Relaxed surfaces of Pd3Te2 (R32)

Miller indices refer to the conventional cell with roughly a = 6.7 Å, c = 8.3 Å. A slab's termination, or an adsorbate's site, needn't be the most stable one. Unless it was free, the lattice is the bulk crystal's, which may come from another functional.

A (10-11) slab with OH added as an adsorbate (1 H, 1 O, 12 Pd and 8 Te atoms), relaxed in r2SCAN with the first 10 atoms held:
22
Lattice="-4.6583 4.7576 0 -4.8591 -4.7576 0 0 0 21.5203" pbc="T T F"
Te -5.927 1.157 5.832
Te -1.168 1.157 5.832
Pd -3.652 -2.496 6.138
Pd -3.552 2.262 6.138
Pd -5.969 -1.222 7.118
Pd -5.869 3.536 7.118
Pd -6.966 1.18 8.343
Pd -2.207 1.18 8.343
Te -8.329 -1.141 8.37
Te -3.57 -1.141 8.37
Te -5.643 1.031 10.619
Pd -3.376 -2.537 10.723
Te -1.025 1.017 10.748
Pd -3.34 2.417 10.665
Pd -5.718 -1.428 11.907
Pd -5.688 3.457 11.937
Pd -2.698 0.938 12.892
Te -8.08 -1.139 13.068
Pd -6.534 0.994 13.073
Te -3.372 -1.601 13.195
O -4.544 0.961 14.094
H -4.483 1.619 14.797

A (10-11) slab with OH added as an adsorbate (1 H, 1 O, 12 Pd and 8 Te atoms), relaxed in r2SCAN with the first 10 atoms held:
22
Lattice="-4.6583 4.7576 0 -4.8591 -4.7576 0 0 0 21.5203" pbc="T T F"
Te -5.927 1.157 5.832
Te -1.168 1.157 5.832
Pd -3.652 -2.496 6.138
Pd -3.552 2.262 6.138
Pd -5.969 -1.222 7.118
Pd -5.869 3.536 7.118
Pd -6.966 1.18 8.343
Pd -2.207 1.18 8.343
Te -8.329 -1.141 8.37
Te -3.57 -1.141 8.37
Te -5.659 1.047 10.63
Te -5.831 -3.741 10.691
Pd -3.423 -2.452 10.675
Pd -3.302 2.349 10.703
Pd -5.754 -1.338 11.886
Pd -5.694 3.394 11.921
Pd -6.939 0.999 12.894
Pd -2.199 1.032 13.023
Te -8.158 -1.294 13.143
Te -3.405 -1.392 13.151
O -2.373 0.708 15.009
H -2.655 1.507 15.467

A (10-11) slab with CO2H added as an adsorbate (1 C, 1 H, 2 O, 12 Pd and 8 Te atoms), relaxed in r2SCAN with the first 10 atoms held:
24
Lattice="-4.6583 4.7576 0 -4.8591 -4.7576 0 0 0 21.5203" pbc="T T F"
Te -5.927 1.157 5.832
Te -1.168 1.157 5.832
Pd -3.652 -2.496 6.138
Pd -3.552 2.262 6.138
Pd -5.969 -1.222 7.118
Pd -5.869 3.536 7.118
Pd -6.966 1.18 8.343
Pd -2.207 1.18 8.343
Te -8.329 -1.141 8.37
Te -3.57 -1.141 8.37
Te -5.655 1.037 10.639
Te -5.851 -3.731 10.697
Pd -3.384 -2.503 10.714
Pd -3.332 2.379 10.687
Pd -5.746 -1.416 11.901
Pd -5.71 3.47 11.927
Pd -6.606 1.008 13.036
Te -8.122 -1.163 13.08
Pd -2.645 0.984 13.093
Te -3.41 -1.556 13.2
O -5.009 1.079 14.831
C -3.799 1.068 14.772
H -2.166 1.076 15.724
O -3.11 1.091 15.929

A (10-11) slab with CO2H added as an adsorbate (1 C, 1 H, 2 O, 12 Pd and 8 Te atoms), relaxed in r2SCAN with the first 10 atoms held:
24
Lattice="-4.6583 4.7576 0 -4.8591 -4.7576 0 0 0 21.5203" pbc="T T F"
Te -5.927 1.157 5.832
Te -1.168 1.157 5.832
Pd -3.652 -2.496 6.138
Pd -3.552 2.262 6.138
Pd -5.969 -1.222 7.118
Pd -5.869 3.536 7.118
Pd -6.966 1.18 8.343
Pd -2.207 1.18 8.343
Te -8.329 -1.141 8.37
Te -3.57 -1.141 8.37
Te -5.656 1.04 10.637
Te -5.858 -3.727 10.703
Pd -3.387 -2.501 10.713
Pd -3.335 2.382 10.687
Pd -5.749 -1.407 11.899
Pd -5.712 3.471 11.925
Pd -6.615 1.015 13.032
Te -8.126 -1.155 13.076
Pd -2.638 0.994 13.093
Te -3.412 -1.544 13.193
O -5.016 1.088 14.842
C -3.799 1.079 14.756
O -3.049 1.108 15.875
H -3.667 1.146 16.628

A (10-11) slab with CO2H added as an adsorbate (1 C, 1 H, 2 O, 12 Pd and 8 Te atoms), relaxed in r2SCAN with the first 10 atoms held:
24
Lattice="-4.6583 4.7576 0 -4.8591 -4.7576 0 0 0 21.5203" pbc="T T F"
Te -5.927 1.157 5.832
Te -1.168 1.157 5.832
Pd -3.652 -2.496 6.138
Pd -3.552 2.262 6.138
Pd -5.969 -1.222 7.118
Pd -5.869 3.536 7.118
Pd -6.966 1.18 8.343
Pd -2.207 1.18 8.343
Te -8.329 -1.141 8.37
Te -3.57 -1.141 8.37
Te -5.67 1.024 10.643
Te -5.814 -3.766 10.665
Pd -3.428 -2.464 10.679
Pd -3.311 2.321 10.713
Pd -5.782 -1.39 11.894
Pd -5.725 3.387 11.925
Pd -6.935 0.963 12.912
Pd -2.277 0.987 13.094
Te -3.44 -1.441 13.19
Te -8.184 -1.334 13.161
C -2.072 0.94 15.089
O -5.837 -3.731 15.577
O -3.202 0.818 15.817
H -2.934 0.81 16.752

A (10-11) slab (12 Pd and 8 Te atoms), relaxed in r2SCAN with the first 10 atoms held:
20
Lattice="-4.6583 4.7576 0 -4.8591 -4.7576 0 0 0 21.5203" pbc="T T F"
Te -5.927 1.157 5.832
Te -1.168 1.157 5.832
Pd -3.652 -2.496 6.138
Pd -3.552 2.262 6.138
Pd -5.969 -1.222 7.118
Pd -5.869 3.536 7.118
Pd -6.966 1.18 8.343
Pd -2.207 1.18 8.343
Te -8.329 -1.141 8.37
Te -3.57 -1.141 8.37
Te -5.77 -3.76 10.647
Te -5.671 0.998 10.647
Pd -3.426 -2.441 10.672
Pd -3.325 2.314 10.673
Pd -5.806 -1.4 11.902
Pd -5.705 3.355 11.903
Pd -7.034 0.94 12.872
Pd -2.266 0.941 12.875
Te -3.425 -1.41 13.188
Te -3.325 3.344 13.188
